Relaxed surfaces of ZnCl2As2 (P2/m)

Miller indices refer to the conventional cell with roughly a = 6.4 Å, b = 3.6 Å, c = 10.9 Å, beta = 92.0°. A slab's termination, or an adsorbate's site, needn't be the most stable one. Unless it was free, the lattice is the bulk crystal's, which may come from another functional.

A (001) slab (4 As, 4 Cl and 2 Zn atoms), relaxed in r2SCAN+rVV10 with the first 3 atoms held:
10
Lattice="3.6098 0 0 0 6.2897 0 0 0 21.7583" pbc="T T F"
Zn 0 4.8 9.522
Cl 0 0.728 10.024
Cl 1.805 3.689 10.289
Cl 1.805 2.035 6.889
Cl 0 5.045 7.243
Zn 0 0.98 7.738
As 1.805 1.697 13.446
As 0 4.864 13.447
As 0 0.659 14.815
As 1.805 3.799 14.791

A (103) slab (16 As, 16 Cl and 8 Zn atoms), relaxed in r2SCAN+rVV10 with the first 14 atoms held:
40
Lattice="3.6098 0 0 0 22.0276 0 0 0 26.1185" pbc="T T F"
As 1.805 0.49 11.04
Cl 0 16.222 11.363
Cl 0 11.073 11.631
As 1.805 4.778 11.955
As 0 3.193 12.61
Cl 1.805 19.242 12.787
Zn 0 17.897 12.901
Zn 0 14.858 13.218
Cl 1.805 13.512 13.332
As 0 7.534 13.508
As 1.805 5.949 14.164
Cl 0 21.681 14.487
Cl 0 16.532 14.755
As 1.805 10.237 15.079
Cl 1.805 2.574 7.037
As 0 18.672 7.264
Zn 0 3.412 8.164
Cl 0 10.629 8.235
As 1.805 17.519 8.444
As 1.805 21.445 8.811
Cl 0 5.43 8.868
Cl 1.805 13.705 9.514
As 0 19.823 9.473
Zn 0 12.348 9.721
Zn 0 9.323 10.121
Cl 1.805 8.003 10.284
As 0 2.064 10.428
As 0 8.663 15.691
Cl 1.805 2.724 15.835
Zn 0 1.404 15.998
Zn 0 20.407 16.397
As 0 12.932 16.646
Cl 1.805 19.049 16.605
Cl 0 5.297 17.251
As 1.805 11.31 17.308
As 1.805 15.236 17.675
Cl 0 0.098 17.883
Zn 0 7.315 17.954
As 0 14.083 18.854
Cl 1.805 8.153 19.081

A (10-3) slab (16 As, 16 Cl and 8 Zn atoms), relaxed in r2SCAN+rVV10 with the first 22 atoms held:
40
Lattice="3.6098 0 0 0 21.5961 0 0 0 29.348" pbc="T T F"
Zn 0 15.556 11.594
As 0 1.42 11.722
As 0 3.907 11.858
Zn 0 11.367 11.986
Cl 0 9.201 12.676
Cl 1.805 14.987 12.819
As 1.805 20.299 13.343
As 1.805 1.201 13.424
Cl 1.805 6.514 13.948
Cl 0 12.299 14.091
Zn 0 10.133 14.781
As 0 17.593 14.909
As 0 20.08 15.045
Zn 0 5.944 15.172
Cl 0 3.778 15.862
Cl 1.805 9.564 16.005
As 1.805 14.876 16.529
As 1.805 17.374 16.61
Cl 1.805 1.091 17.134
Cl 0 6.876 17.277
Zn 0 4.71 17.967
As 0 12.17 18.095
As 1.805 9.801 7.14
Cl 1.805 17.635 7.662
As 0 6.709 8.63
As 0 9.202 8.562
Zn 0 17.003 8.871
Cl 0 14.782 9.44
As 1.805 4.102 10.166
As 1.805 6.577 10.323
Cl 1.805 11.928 10.747
Cl 0 17.789 11.019
As 0 14.683 18.211
Zn 0 0.381 18.305
Cl 0 19.767 18.895
Cl 1.805 4.171 19.22
As 1.805 11.57 19.529
Cl 0 1.177 20.467
Zn 0 20.566 21.048
Cl 1.805 19.912 22.246

A (10-3) slab (16 As, 16 Cl and 8 Zn atoms), relaxed in r2SCAN+rVV10 with the first 22 atoms held:
40
Lattice="3.6098 0 0 0 21.5961 0 0 0 29.348" pbc="T T F"
Zn 0 15.556 11.594
As 0 1.42 11.722
As 0 3.907 11.858
Zn 0 11.367 11.986
Cl 0 9.201 12.676
Cl 1.805 14.987 12.819
As 1.805 20.299 13.343
As 1.805 1.201 13.424
Cl 1.805 6.514 13.948
Cl 0 12.299 14.091
Zn 0 10.133 14.781
As 0 17.593 14.909
As 0 20.08 15.045
Zn 0 5.944 15.172
Cl 0 3.778 15.862
Cl 1.805 9.564 16.005
As 1.805 14.876 16.529
As 1.805 17.374 16.61
Cl 1.805 1.091 17.134
Cl 0 6.876 17.277
Zn 0 4.71 17.967
As 0 12.17 18.095
As 1.805 9.774 7.134
Cl 1.805 17.638 7.663
As 0 6.722 8.63
As 0 9.223 8.59
Zn 0 17.006 8.872
Cl 0 14.785 9.44
As 1.805 4.104 10.164
As 1.805 6.579 10.322
Cl 1.805 11.935 10.749
Cl 0 17.79 11.02
As 0 14.692 18.214
Zn 0 0.378 18.303
Cl 0 19.763 18.89
Cl 1.805 4.172 19.221
As 1.805 11.642 19.572
Cl 0 1.17 20.466
Zn 0 20.559 21.045
Cl 1.805 19.901 22.241

A (10-2) slab (12 As, 12 Cl and 6 Zn atoms), relaxed in r2SCAN+rVV10 with the first 14 atoms held:
30
Lattice="3.6098 0 0 0 16.4841 0 0 0 27.8928" pbc="T T F"
Zn 0 11.444 11.262
As 1.805 2.418 11.658
As 1.805 16.436 12.061
Zn 0 7.41 12.456
Cl 1.805 11.122 12.574
Cl 0 5.418 13.551
As 0 0.066 13.773
As 0 14.083 14.12
Cl 0 8.731 14.341
Cl 1.805 3.027 15.319
Zn 0 6.739 15.437
As 1.805 14.198 15.832
As 1.805 11.731 16.235
Zn 0 2.705 16.631
Cl 1.805 12.723 7.003
As 1.805 4.86 7.904
Zn 0 12.337 8.311
Cl 0 10.268 9.3
As 0 4.62 9.442
As 0 2.172 9.98
Cl 0 13.524 10.266
Cl 1.805 7.71 11.128
Cl 1.805 6.439 16.764
Cl 0 0.626 17.626
As 0 11.977 17.913
As 0 9.53 18.451
Cl 0 3.881 18.593
Zn 0 1.812 19.582
As 1.805 9.29 19.989
Cl 1.805 1.427 20.89
